Relaxed surfaces of Mn7ZnN2 (P4/mmm)

Miller indices refer to the conventional cell with roughly a = 3.7 Å, c = 7.7 Å. A slab's termination, or an adsorbate's site, needn't be the most stable one. Unless it was free, the lattice is the bulk crystal's, which may come from another functional.

A (001) slab with CO added as an adsorbate (1 C, 14 Mn, 4 N, 1 O and 2 Zn atoms, net moment 21.8 μB), relaxed in RPBE with the first 10 atoms held:
22
Lattice="3.9388 3.9388 0 -3.9388 3.9388 0 0 0 20.0646" pbc="T T F"
N 0 0 5.81
N 0 3.939 5.81
Mn 0 1.969 6.078
Mn -1.969 3.939 6.078
Mn 1.969 3.939 6.078
Mn 0 5.908 6.078
Mn 0 0 7.807
Mn -1.969 1.969 7.807
Mn 1.969 1.969 7.807
Mn 0 3.939 7.807
Mn 0 1.972 9.613
Mn -1.97 3.942 9.612
Mn 1.97 3.942 9.612
Mn 0 5.913 9.611
N 0 0.003 9.711
N 0 3.943 9.702
Zn -1.969 1.975 11.557
Zn 1.969 1.975 11.557
Mn 0 3.945 11.709
Mn 0 7.876 11.653
C -0.001 7.87 13.518
O -0.001 7.87 14.684

A (001) slab (14 Mn, 4 N and 2 Zn atoms, net moment 24 μB), relaxed in RPBE with the first 10 atoms held:
20
Lattice="3.9388 3.9388 0 -3.9388 3.9388 0 0 0 20.0646" pbc="T T F"
N 0 0 5.81
N 0 3.939 5.81
Mn 0 1.969 6.078
Mn -1.969 3.939 6.078
Mn 1.969 3.939 6.078
Mn 0 5.908 6.078
Mn 0 0 7.807
Mn -1.969 1.969 7.807
Mn 1.969 1.969 7.807
Mn 0 3.939 7.807
Mn 0 1.974 9.612
Mn -1.969 3.942 9.612
Mn 1.969 3.942 9.612
Mn 0 5.912 9.612
N 0 0.004 9.712
N 0 3.943 9.712
Zn -1.969 1.976 11.555
Zn 1.969 1.976 11.555
Mn 0 0.008 11.745
Mn 0 3.948 11.745
